Relaxed surfaces of MnAs2O6 (P-31m)

Miller indices refer to the conventional cell with roughly a = 4.8 Å, c = 4.7 Å. A slab's termination, or an adsorbate's site, needn't be the most stable one. Unless it was free, the lattice is the bulk crystal's, which may come from another functional.

A (10-12) slab with OH added as an adsorbate (As32HMn16O97, net moment 1 μB), relaxed in r2SCAN with the first 44 atoms held:
146
Lattice="9.5593 0 0 0 19.2366 0 0 0 22.1831" pbc="T T F"
O 3.98 2.846 5.833
O 3.983 7.663 5.833
O 3.974 12.466 5.839
O 3.981 17.282 5.835
O 1.021 2.033 6.026
O 1.023 6.845 6.023
O 1.013 11.651 6.038
O 1.021 16.467 6.026
O 5.665 0.875 6.492
O 5.665 5.686 6.492
O 5.66 10.494 6.496
O 5.661 15.303 6.494
As 2.404 2.734 6.648
As 2.406 7.547 6.646
As 2.404 17.167 6.649
As 2.398 12.353 6.655
Mn 8.74 2.376 6.921
O 6.647 3.263 6.946
Mn 8.744 7.191 6.922
O 6.647 8.073 6.95
Mn 8.73 12.003 6.925
O 6.643 12.881 6.949
Mn 8.738 16.804 6.923
O 6.646 17.688 6.95
As 5.019 2.342 7.288
O 2.007 4.213 7.252
As 5.019 7.153 7.288
O 2.004 9.022 7.254
As 5.013 11.96 7.293
O 2.002 13.832 7.258
As 5.016 16.769 7.289
O 2.005 18.644 7.255
O 8.055 0.587 7.77
O 8.054 5.4 7.769
O 8.052 10.209 7.772
O 8.052 15.015 7.771
O 3.286 1.78 7.863
As 6.269 4.78 7.928
O 3.287 6.589 7.858
As 6.267 9.59 7.932
O 3.282 11.397 7.868
As 6.265 14.397 7.931
O 3.285 16.206 7.859
As 6.269 19.206 7.93
O 4.736 3.874 8.28
O 4.733 8.685 8.282
O 4.729 13.495 8.283
O 4.733 18.304 8.282
O 9.322 3.287 8.738
O 9.332 8.094 8.701
O 9.329 12.897 8.707
O 9.331 17.708 8.706
O 5.672 1.487 8.795
O 5.674 6.298 8.796
O 5.672 11.108 8.802
O 5.672 15.917 8.8
Mn 2.778 0.02 9.02
Mn 2.781 4.83 9.011
Mn 2.782 9.638 9.022
Mn 2.781 14.449 9.024
O 0.69 0.917 9.281
O 0.691 5.726 9.26
O 0.695 10.531 9.28
O 0.694 15.338 9.279
As 8.663 0.013 9.432
As 8.658 4.833 9.44
As 8.66 9.629 9.43
As 8.658 14.436 9.431
O 6.983 4.156 9.52
O 6.978 8.967 9.515
O 6.975 13.774 9.515
O 6.979 18.589 9.517
O 1.957 3.047 10.152
As 0.279 7.21 10.245
O 1.957 7.879 10.159
O 1.953 12.683 10.174
O 1.955 17.488 10.171
As 0.275 2.406 10.274
As 0.273 12.018 10.258
As 0.272 16.828 10.255
O 8.238 1.506 10.415
O 8.233 6.322 10.394
O 8.237 11.117 10.407
O 8.236 15.927 10.405
Mn 6.138 2.36 10.636
Mn 6.143 7.21 10.648
Mn 6.147 12.004 10.665
Mn 6.148 16.81 10.664
O 3.265 5.731 10.846
O 3.265 0.906 10.875
O 3.26 10.541 10.881
O 3.258 15.343 10.886
O 9.2 3.982 11.031
O 9.165 8.746 10.978
O 9.159 13.558 10.981
O 9.161 18.368 10.981
O 4.21 3.33 11.37
O 4.202 8.159 11.379
O 4.201 12.958 11.407
O 4.202 17.761 11.405
As 2.675 2.43 11.732
As 2.672 7.241 11.737
O 5.65 0.616 11.818
O 5.648 5.418 11.75
O 5.649 10.248 11.822
As 2.664 12.053 11.756
O 5.646 15.055 11.826
As 2.665 16.862 11.755
O 0.889 1.812 11.912
O 0.89 6.596 11.877
O 0.879 11.434 11.915
O 0.878 16.247 11.914
As 3.919 0.06 12.392
O 6.935 2.967 12.391
As 3.915 4.873 12.35
O 6.919 7.805 12.424
As 3.914 9.679 12.387
O 6.927 12.621 12.431
As 3.914 14.49 12.397
O 6.929 17.423 12.431
O 2.287 3.955 12.672
O 2.288 8.753 12.725
O 2.286 13.57 12.74
O 2.289 18.382 12.735
Mn 0.195 0.027 12.766
Mn 0.204 4.833 12.82
Mn 0.2 9.634 12.763
Mn 0.192 14.455 12.762
As 6.522 4.455 12.945
As 6.527 9.284 13.031
As 6.528 14.097 13.038
As 6.53 18.901 13.035
O 3.281 1.536 13.176
O 3.316 6.343 13.152
O 3.267 11.142 13.191
O 3.267 15.957 13.193
O 7.918 5.185 13.521
O 7.912 0.367 13.657
O 7.914 9.976 13.655
O 7.912 14.797 13.659
O 4.976 4.363 13.799
O 4.95 9.167 13.843
O 4.954 18.792 13.85
O 4.953 13.983 13.853
O 0.721 5.292 14.444
H 9.51 5.536 14.977

A (10-12) slab with OH added as an adsorbate (As32HMn16O97, net moment 1 μB), relaxed in r2SCAN with the first 44 atoms held:
146
Lattice="9.5593 0 0 0 19.2366 0 0 0 22.1831" pbc="T T F"
O 3.98 2.846 5.833
O 3.983 7.663 5.833
O 3.974 12.466 5.839
O 3.981 17.282 5.835
O 1.021 2.033 6.026
O 1.023 6.845 6.023
O 1.013 11.651 6.038
O 1.021 16.467 6.026
O 5.665 0.875 6.492
O 5.665 5.686 6.492
O 5.66 10.494 6.496
O 5.661 15.303 6.494
As 2.404 2.734 6.648
As 2.406 7.547 6.646
As 2.404 17.167 6.649
As 2.398 12.353 6.655
Mn 8.74 2.376 6.921
O 6.647 3.263 6.946
Mn 8.744 7.191 6.922
O 6.647 8.073 6.95
Mn 8.73 12.003 6.925
O 6.643 12.881 6.949
Mn 8.738 16.804 6.923
O 6.646 17.688 6.95
As 5.019 2.342 7.288
O 2.007 4.213 7.252
As 5.019 7.153 7.288
O 2.004 9.022 7.254
As 5.013 11.96 7.293
O 2.002 13.832 7.258
As 5.016 16.769 7.289
O 2.005 18.644 7.255
O 8.055 0.587 7.77
O 8.054 5.4 7.769
O 8.052 10.209 7.772
O 8.052 15.015 7.771
O 3.286 1.78 7.863
As 6.269 4.78 7.928
O 3.287 6.589 7.858
As 6.267 9.59 7.932
O 3.282 11.397 7.868
As 6.265 14.397 7.931
O 3.285 16.206 7.859
As 6.269 19.206 7.93
O 4.736 3.874 8.28
O 4.732 8.685 8.283
O 4.729 13.495 8.283
O 4.732 18.304 8.282
O 9.323 3.286 8.735
O 9.331 8.093 8.703
O 9.328 12.896 8.707
O 9.331 17.707 8.706
O 5.673 1.487 8.795
O 5.674 6.298 8.796
O 5.671 11.109 8.802
O 5.672 15.917 8.8
Mn 2.779 0.02 9.019
Mn 2.779 4.832 9.011
Mn 2.782 9.637 9.023
Mn 2.782 14.448 9.024
O 0.69 0.915 9.278
O 0.69 5.724 9.264
O 0.695 10.53 9.281
O 0.694 15.337 9.28
As 8.663 0.012 9.431
As 8.658 4.833 9.438
As 8.661 9.628 9.43
As 8.658 14.435 9.431
O 6.984 4.154 9.519
O 6.977 8.967 9.515
O 6.975 13.774 9.515
O 6.979 18.588 9.516
O 1.959 3.043 10.147
O 1.952 7.879 10.162
O 1.952 12.683 10.174
O 1.955 17.488 10.17
As 0.275 2.405 10.269
As 0.274 7.208 10.253
As 0.271 12.018 10.258
As 0.272 16.827 10.255
O 8.239 1.505 10.412
O 8.23 6.321 10.392
O 8.236 11.117 10.406
O 8.236 15.927 10.405
Mn 6.141 2.358 10.639
Mn 6.14 7.22 10.646
Mn 6.146 12.002 10.665
Mn 6.148 16.81 10.664
O 3.26 5.732 10.847
O 3.268 0.906 10.872
O 3.257 10.54 10.883
O 3.258 15.343 10.885
O 9.201 3.977 11.029
O 9.159 8.746 10.981
O 9.158 13.558 10.981
O 9.161 18.368 10.98
O 4.208 3.332 11.371
O 4.195 8.158 11.384
O 4.199 12.957 11.406
O 4.203 17.76 11.405
As 2.675 2.427 11.728
O 5.647 5.421 11.738
As 2.661 7.244 11.742
O 5.651 0.615 11.818
O 5.646 10.247 11.823
As 2.662 12.054 11.756
O 5.646 15.054 11.825
As 2.665 16.861 11.754
O 0.89 1.809 11.909
O 0.886 6.599 11.886
O 0.877 11.435 11.915
O 0.879 16.247 11.914
As 3.91 4.877 12.346
As 3.92 0.06 12.392
O 6.939 2.968 12.395
O 6.91 7.803 12.428
As 3.91 9.68 12.39
O 6.926 12.619 12.43
As 3.914 14.49 12.397
O 6.929 17.422 12.431
O 2.28 3.954 12.666
O 2.283 8.756 12.729
O 2.285 13.571 12.739
O 2.29 18.382 12.735
Mn 0.197 0.026 12.766
Mn 0.211 4.795 12.831
Mn 0.196 9.636 12.765
Mn 0.192 14.454 12.762
As 6.524 4.463 12.929
As 6.522 9.284 13.033
As 6.528 14.096 13.036
As 6.532 18.9 13.036
O 3.281 1.537 13.174
O 3.311 6.342 13.154
O 3.265 11.145 13.191
O 3.268 15.957 13.193
O 7.926 5.204 13.482
O 7.914 0.366 13.656
O 7.909 9.977 13.656
O 7.912 14.796 13.658
O 4.982 4.371 13.791
O 4.946 9.171 13.846
O 4.953 13.983 13.852
O 4.955 18.792 13.85
O 0.719 5.21 14.469
H 9.511 5.476 14.994

A (10-12) slab with O added as an adsorbate (As32Mn16O97), relaxed in r2SCAN with the first 44 atoms held:
145
Lattice="9.5593 0 0 0 19.2366 0 0 0 22.1831" pbc="T T F"
O 3.98 2.846 5.833
O 3.983 7.663 5.833
O 3.974 12.466 5.839
O 3.981 17.282 5.835
O 1.021 2.033 6.026
O 1.023 6.845 6.023
O 1.013 11.651 6.038
O 1.021 16.467 6.026
O 5.665 0.875 6.492
O 5.665 5.686 6.492
O 5.66 10.494 6.496
O 5.661 15.303 6.494
As 2.404 2.734 6.648
As 2.406 7.547 6.646
As 2.404 17.167 6.649
As 2.398 12.353 6.655
Mn 8.74 2.376 6.921
O 6.647 3.263 6.946
Mn 8.744 7.191 6.922
O 6.647 8.073 6.95
Mn 8.73 12.003 6.925
O 6.643 12.881 6.949
Mn 8.738 16.804 6.923
O 6.646 17.688 6.95
As 5.019 2.342 7.288
O 2.007 4.213 7.252
As 5.019 7.153 7.288
O 2.004 9.022 7.254
As 5.013 11.96 7.293
O 2.002 13.832 7.258
As 5.016 16.769 7.289
O 2.005 18.644 7.255
O 8.055 0.587 7.77
O 8.054 5.4 7.769
O 8.052 10.209 7.772
O 8.052 15.015 7.771
O 3.286 1.78 7.863
As 6.269 4.78 7.928
O 3.287 6.589 7.858
As 6.267 9.59 7.932
O 3.282 11.397 7.868
As 6.265 14.397 7.931
O 3.285 16.206 7.859
As 6.269 19.206 7.93
O 4.733 3.876 8.277
O 4.732 8.685 8.282
O 4.729 13.493 8.282
O 4.732 18.307 8.279
O 9.337 3.281 8.693
O 9.333 8.089 8.703
O 9.33 12.894 8.704
O 9.324 17.708 8.696
O 5.676 1.488 8.805
O 5.674 6.299 8.798
O 5.672 11.108 8.802
O 5.678 15.921 8.803
Mn 2.797 0.021 9.018
Mn 2.789 4.836 9.014
Mn 2.785 9.637 9.021
Mn 2.789 14.445 9.012
O 0.706 0.907 9.272
O 0.698 5.722 9.27
O 0.699 10.528 9.277
O 0.686 15.336 9.263
As 8.665 0.012 9.43
As 8.66 4.819 9.425
As 8.662 9.627 9.428
As 8.655 14.434 9.428
O 6.981 4.153 9.511
O 6.979 8.965 9.515
O 6.977 13.769 9.514
O 6.974 18.596 9.531
O 1.981 3.065 10.14
O 1.963 17.477 10.135
As 0.29 2.406 10.236
O 1.961 7.873 10.164
O 1.962 12.681 10.166
As 0.274 16.823 10.238
As 0.279 7.208 10.251
As 0.279 12.018 10.252
O 8.247 1.503 10.393
O 8.242 6.307 10.404
O 8.242 11.116 10.407
O 8.233 15.93 10.403
Mn 6.141 2.34 10.679
Mn 6.155 7.201 10.657
Mn 6.157 12.001 10.663
Mn 6.176 16.852 10.711
O 3.325 0.923 10.881
O 3.274 5.734 10.875
O 3.269 10.538 10.88
O 3.286 15.333 10.857
O 9.179 3.941 10.967
O 9.167 8.747 10.977
O 9.166 13.559 10.977
O 9.167 18.358 10.973
O 4.223 3.344 11.397
O 4.209 8.154 11.396
O 4.216 12.958 11.398
O 4.212 17.77 11.391
As 2.684 2.45 11.733
As 2.674 7.249 11.747
As 2.675 12.054 11.748
As 2.681 16.842 11.706
O 5.659 5.446 11.816
O 5.656 10.249 11.824
O 5.668 15.072 11.824
O 0.91 1.834 11.877
O 0.891 6.627 11.907
O 0.888 11.439 11.91
O 0.897 16.223 11.876
O 5.641 0.606 12.069
As 3.882 0.05 12.418
O 6.939 3.007 12.402
As 3.928 4.883 12.386
O 6.936 7.813 12.427
As 3.924 9.684 12.392
O 6.937 12.625 12.427
As 3.932 14.489 12.386
O 6.911 17.46 12.546
Mn 0.372 0.006 12.724
O 2.301 3.97 12.711
O 2.294 8.766 12.729
O 2.3 13.571 12.726
O 2.254 18.357 12.668
Mn 0.207 4.831 12.753
Mn 0.199 9.648 12.757
Mn 0.212 14.45 12.756
As 6.539 4.48 13.02
As 6.536 9.289 13.035
As 6.545 14.104 13.032
O 3.219 1.536 13.181
O 3.285 6.348 13.184
O 3.279 11.151 13.187
O 3.267 15.953 13.161
As 6.75 18.974 13.159
O 8.177 0.477 13.564
O 7.925 5.169 13.647
O 7.92 9.99 13.657
O 7.931 14.801 13.65
O 4.967 4.365 13.839
O 4.96 9.174 13.848
O 4.965 13.988 13.842
O 4.407 18.529 14.013
O 5.643 19.089 14.536

A (10-12) slab with O added as an adsorbate (As32Mn16O97, net moment 1.6 μB), relaxed in r2SCAN with the first 44 atoms held:
145
Lattice="9.5593 0 0 0 19.2366 0 0 0 22.1831" pbc="T T F"
O 3.98 2.846 5.833
O 3.983 7.663 5.833
O 3.974 12.466 5.839
O 3.981 17.282 5.835
O 1.021 2.033 6.026
O 1.023 6.845 6.023
O 1.013 11.651 6.038
O 1.021 16.467 6.026
O 5.665 0.875 6.492
O 5.665 5.686 6.492
O 5.66 10.494 6.496
O 5.661 15.303 6.494
As 2.404 2.734 6.648
As 2.406 7.547 6.646
As 2.404 17.167 6.649
As 2.398 12.353 6.655
Mn 8.74 2.376 6.921
O 6.647 3.263 6.946
Mn 8.744 7.191 6.922
O 6.647 8.073 6.95
Mn 8.73 12.003 6.925
O 6.643 12.881 6.949
Mn 8.738 16.804 6.923
O 6.646 17.688 6.95
As 5.019 2.342 7.288
O 2.007 4.213 7.252
As 5.019 7.153 7.288
O 2.004 9.022 7.254
As 5.013 11.96 7.293
O 2.002 13.832 7.258
As 5.016 16.769 7.289
O 2.005 18.644 7.255
O 8.055 0.587 7.77
O 8.054 5.4 7.769
O 8.052 10.209 7.772
O 8.052 15.015 7.771
O 3.286 1.78 7.863
As 6.269 4.78 7.928
O 3.287 6.589 7.858
As 6.267 9.59 7.932
O 3.282 11.397 7.868
As 6.265 14.397 7.931
O 3.285 16.206 7.859
As 6.269 19.206 7.93
O 4.731 3.879 8.276
O 4.73 8.686 8.281
O 4.728 13.496 8.281
O 4.729 18.305 8.275
O 9.333 3.288 8.688
O 9.331 8.091 8.702
O 9.33 12.901 8.704
O 9.322 17.71 8.723
O 5.673 1.493 8.798
O 5.674 6.301 8.799
O 5.673 11.109 8.802
O 5.672 15.918 8.799
Mn 2.766 0.02 9.008
Mn 2.781 4.831 9.013
Mn 2.777 9.637 9.02
Mn 2.759 14.455 9.015
O 0.692 0.918 9.247
O 0.697 5.724 9.269
O 0.695 10.531 9.276
O 0.689 15.35 9.278
As 8.661 0.013 9.443
As 8.663 4.819 9.425
As 8.661 9.628 9.429
As 8.665 14.448 9.433
O 6.978 4.155 9.51
O 6.977 8.964 9.514
O 6.98 13.777 9.514
O 6.977 18.579 9.515
O 1.958 3.069 10.142
O 1.965 17.481 10.131
As 0.278 2.399 10.23
O 1.956 7.875 10.163
O 1.958 12.681 10.16
As 0.275 7.208 10.252
As 0.274 12.023 10.252
As 0.276 16.851 10.277
O 8.232 1.518 10.377
O 8.238 6.309 10.398
O 8.237 11.118 10.402
O 8.238 15.936 10.413
Mn 6.148 2.39 10.641
Mn 6.153 16.796 10.641
Mn 6.153 7.196 10.656
Mn 6.155 12.004 10.659
O 3.264 0.916 10.82
O 3.279 15.325 10.846
O 3.264 5.731 10.86
O 3.261 10.531 10.873
O 9.172 3.939 10.967
O 9.164 8.749 10.977
O 9.167 13.563 10.979
O 9.196 18.415 11.014
O 4.211 3.348 11.35
O 4.239 17.749 11.319
O 4.205 8.148 11.392
O 4.215 12.945 11.386
O 5.646 0.616 11.732
As 2.681 2.429 11.716
As 2.668 7.243 11.743
As 2.672 12.053 11.742
As 2.701 16.86 11.705
O 5.651 5.448 11.803
O 5.651 10.249 11.814
O 5.667 15.043 11.796
O 0.891 1.796 11.862
O 0.886 6.62 11.902
O 0.886 11.438 11.905
O 0.913 16.24 11.892
As 3.914 0.05 12.33
O 6.923 3.007 12.379
As 3.919 4.867 12.366
O 6.93 7.814 12.413
As 3.918 9.679 12.385
O 6.94 12.614 12.414
As 3.934 14.484 12.37
O 6.942 17.41 12.378
O 2.301 3.944 12.701
O 2.292 8.759 12.727
O 2.305 13.572 12.718
O 2.344 18.366 12.658
Mn 0.213 4.807 12.764
Mn 0.201 9.648 12.758
Mn 0.213 14.473 12.76
Mn 0.173 0.172 12.926
As 6.516 18.897 12.941
As 6.531 4.478 13.008
As 6.532 9.29 13.026
As 6.544 14.094 13.02
O 3.322 1.534 13.123
O 3.308 15.958 13.146
O 3.274 6.33 13.171
O 3.274 11.146 13.179
O 7.863 0.428 13.542
O 7.917 5.165 13.631
O 7.916 9.985 13.648
O 7.923 14.794 13.644
O 4.956 4.352 13.816
O 4.957 9.172 13.839
O 4.969 13.978 13.827
O 4.964 18.781 13.77
O 0.764 0.622 14.348

A (10-12) slab with O2H added as an adsorbate (As32HMn16O98, net moment 1 μB), relaxed in r2SCAN with the first 44 atoms held:
147
Lattice="9.5593 0 0 0 19.2366 0 0 0 22.1831" pbc="T T F"
O 3.98 2.846 5.833
O 3.983 7.663 5.833
O 3.974 12.466 5.839
O 3.981 17.282 5.835
O 1.021 2.033 6.026
O 1.023 6.845 6.023
O 1.013 11.651 6.038
O 1.021 16.467 6.026
O 5.665 0.875 6.492
O 5.665 5.686 6.492
O 5.66 10.494 6.496
O 5.661 15.303 6.494
As 2.404 2.734 6.648
As 2.406 7.547 6.646
As 2.404 17.167 6.649
As 2.398 12.353 6.655
Mn 8.74 2.376 6.921
O 6.647 3.263 6.946
Mn 8.744 7.191 6.922
O 6.647 8.073 6.95
Mn 8.73 12.003 6.925
O 6.643 12.881 6.949
Mn 8.738 16.804 6.923
O 6.646 17.688 6.95
As 5.019 2.342 7.288
O 2.007 4.213 7.252
As 5.019 7.153 7.288
O 2.004 9.022 7.254
As 5.013 11.96 7.293
O 2.002 13.832 7.258
As 5.016 16.769 7.289
O 2.005 18.644 7.255
O 8.055 0.587 7.77
O 8.054 5.4 7.769
O 8.052 10.209 7.772
O 8.052 15.015 7.771
O 3.286 1.78 7.863
As 6.269 4.78 7.928
O 3.287 6.589 7.858
As 6.267 9.59 7.932
O 3.282 11.397 7.868
As 6.265 14.397 7.931
O 3.285 16.206 7.859
As 6.269 19.206 7.93
O 4.734 3.875 8.279
O 4.732 8.685 8.283
O 4.729 13.494 8.283
O 4.732 18.303 8.282
O 9.323 3.284 8.725
O 9.331 8.094 8.7
O 9.328 12.896 8.707
O 9.332 17.706 8.705
O 5.673 1.487 8.796
O 5.672 6.299 8.797
O 5.671 11.108 8.802
O 5.672 15.917 8.8
Mn 2.778 0.02 9.018
Mn 2.779 4.831 9.01
Mn 2.783 9.641 9.02
Mn 2.782 14.449 9.024
O 0.69 0.916 9.281
O 0.693 5.724 9.265
O 0.695 10.531 9.28
O 0.694 15.337 9.28
As 8.663 0.012 9.43
As 8.659 4.827 9.441
As 8.661 9.629 9.429
As 8.658 14.436 9.431
O 6.981 4.156 9.518
O 6.977 8.968 9.515
O 6.975 13.774 9.515
O 6.979 18.586 9.515
O 1.958 3.046 10.148
As 0.274 7.209 10.247
O 1.955 7.883 10.153
O 1.952 12.681 10.174
O 1.956 17.487 10.17
As 0.27 2.409 10.268
As 0.271 12.018 10.258
As 0.273 16.827 10.255
O 8.237 1.503 10.412
O 8.234 6.321 10.392
O 8.235 11.116 10.406
O 8.236 15.926 10.405
Mn 6.151 2.364 10.643
Mn 6.151 7.213 10.647
Mn 6.146 12.004 10.665
Mn 6.149 16.811 10.663
O 3.267 0.904 10.87
O 3.264 5.739 10.856
O 3.254 10.537 10.886
O 3.257 15.342 10.886
O 9.194 3.968 11.019
O 9.162 8.746 10.978
O 9.158 13.558 10.981
O 9.161 18.367 10.98
O 4.207 3.331 11.359
O 4.196 8.153 11.394
O 4.198 12.956 11.407
O 4.203 17.759 11.403
As 2.673 2.424 11.724
As 2.657 7.255 11.732
O 5.651 0.613 11.814
O 5.647 5.425 11.757
O 5.641 10.249 11.829
As 2.66 12.055 11.758
O 5.646 15.054 11.824
As 2.665 16.862 11.754
O 0.891 1.812 11.91
O 0.895 6.612 11.882
O 0.875 11.434 11.916
O 0.879 16.247 11.914
As 3.932 4.868 12.331
As 3.922 0.059 12.39
O 6.919 2.974 12.408
O 6.911 7.808 12.424
As 3.911 9.683 12.394
O 6.926 12.62 12.429
As 3.914 14.49 12.397
O 6.929 17.422 12.432
O 2.29 3.955 12.673
O 2.282 8.755 12.734
O 2.283 13.571 12.739
O 2.291 18.383 12.734
Mn 0.197 0.026 12.764
Mn 0.184 9.638 12.766
Mn 0.191 14.455 12.763
Mn 0.262 4.814 12.873
As 6.537 4.471 12.967
As 6.521 9.283 13.037
As 6.527 14.097 13.036
As 6.532 18.901 13.034
O 3.284 1.539 13.17
O 3.297 6.334 13.163
O 3.263 11.145 13.194
O 3.268 15.957 13.192
O 7.919 5.204 13.533
O 7.915 0.367 13.653
O 7.903 9.984 13.658
O 7.911 14.797 13.657
O 4.962 4.373 13.795
O 4.943 9.167 13.849
O 4.956 18.794 13.849
O 4.952 13.983 13.852
O 0.687 5.472 14.569
H 2.511 5.749 14.748
O 1.87 5.13 15.168

A (10-12) slab with O2H added as an adsorbate (As32HMn16O98, net moment 1 μB), relaxed in r2SCAN with the first 44 atoms held:
147
Lattice="9.5593 0 0 0 19.2366 0 0 0 22.1831" pbc="T T F"
O 3.98 2.846 5.833
O 3.983 7.663 5.833
O 3.974 12.466 5.839
O 3.981 17.282 5.835
O 1.021 2.033 6.026
O 1.023 6.845 6.023
O 1.013 11.651 6.038
O 1.021 16.467 6.026
O 5.665 0.875 6.492
O 5.665 5.686 6.492
O 5.66 10.494 6.496
O 5.661 15.303 6.494
As 2.404 2.734 6.648
As 2.406 7.547 6.646
As 2.404 17.167 6.649
As 2.398 12.353 6.655
Mn 8.74 2.376 6.921
O 6.647 3.263 6.946
Mn 8.744 7.191 6.922
O 6.647 8.073 6.95
Mn 8.73 12.003 6.925
O 6.643 12.881 6.949
Mn 8.738 16.804 6.923
O 6.646 17.688 6.95
As 5.019 2.342 7.288
O 2.007 4.213 7.252
As 5.019 7.153 7.288
O 2.004 9.022 7.254
As 5.013 11.96 7.293
O 2.002 13.832 7.258
As 5.016 16.769 7.289
O 2.005 18.644 7.255
O 8.055 0.587 7.77
O 8.054 5.4 7.769
O 8.052 10.209 7.772
O 8.052 15.015 7.771
O 3.286 1.78 7.863
As 6.269 4.78 7.928
O 3.287 6.589 7.858
As 6.267 9.59 7.932
O 3.282 11.397 7.868
As 6.265 14.397 7.931
O 3.285 16.206 7.859
As 6.269 19.206 7.93
O 4.734 3.876 8.275
O 4.732 8.685 8.282
O 4.729 13.495 8.283
O 4.733 18.303 8.282
O 9.324 3.283 8.74
O 9.329 8.093 8.702
O 9.329 12.896 8.707
O 9.334 17.707 8.705
O 5.676 1.488 8.796
O 5.673 6.298 8.796
O 5.671 11.108 8.802
O 5.672 15.916 8.8
Mn 2.78 0.017 9.015
Mn 2.784 4.826 9.007
Mn 2.782 9.637 9.022
Mn 2.782 14.448 9.023
O 0.692 0.918 9.282
O 0.686 5.724 9.269
O 0.693 10.528 9.281
O 0.695 15.336 9.278
As 8.666 0.014 9.431
As 8.655 4.827 9.439
As 8.657 9.63 9.431
As 8.658 14.435 9.43
O 6.98 4.155 9.518
O 6.976 8.967 9.515
O 6.975 13.774 9.515
O 6.982 18.588 9.516
O 1.961 3.051 10.153
As 0.265 7.21 10.247
O 1.944 7.869 10.172
O 1.952 12.68 10.174
O 1.96 17.484 10.17
As 0.279 2.406 10.283
As 0.271 12.017 10.258
As 0.275 16.826 10.253
O 8.244 1.504 10.424
O 8.225 6.318 10.398
O 8.234 11.117 10.406
O 8.238 15.926 10.403
Mn 6.153 2.368 10.653
Mn 6.133 7.208 10.651
Mn 6.144 12.003 10.665
Mn 6.154 16.806 10.663
O 3.242 5.723 10.844
O 3.282 0.889 10.864
O 3.251 10.535 10.883
O 3.258 15.335 10.886
O 9.187 3.98 11.031
O 9.159 8.746 10.98
O 9.159 13.558 10.981
O 9.165 18.366 10.979
O 4.231 3.321 11.323
O 4.194 8.154 11.378
O 4.199 12.951 11.408
O 4.212 17.746 11.403
As 2.71 2.415 11.708
As 2.669 7.237 11.743
O 5.664 0.605 11.819
O 5.626 5.421 11.761
O 5.638 10.25 11.824
As 2.659 12.05 11.757
O 5.647 15.049 11.826
As 2.667 16.854 11.753
O 0.914 1.805 11.909
O 0.864 6.598 11.897
O 0.874 11.434 11.915
O 0.881 16.244 11.913
As 3.917 4.861 12.332
As 3.937 0.043 12.389
O 6.936 2.991 12.416
O 6.917 7.814 12.411
As 3.908 9.677 12.389
O 6.929 12.617 12.429
As 3.915 14.484 12.398
O 6.942 17.412 12.43
O 2.356 3.92 12.69
O 2.281 8.748 12.727
O 2.285 13.567 12.74
O 2.301 18.376 12.733
Mn 0.205 0.026 12.758
Mn 0.102 4.934 12.801
Mn 0.188 9.639 12.768
Mn 0.192 14.453 12.763
As 6.493 4.469 12.985
As 6.52 9.285 13.031
As 6.529 14.092 13.038
As 6.546 18.889 13.036
O 3.306 6.331 13.146
O 3.306 1.525 13.163
O 3.259 11.138 13.192
O 3.269 15.95 13.193
O 7.818 5.263 13.584
O 7.927 0.357 13.656
O 7.903 9.984 13.654
O 7.912 14.792 13.66
O 4.928 4.338 13.791
O 4.943 9.162 13.841
O 4.968 18.776 13.849
O 4.954 13.977 13.853
O 0.758 5.367 14.428
H 1.533 3.669 14.465
O 0.634 3.989 14.703
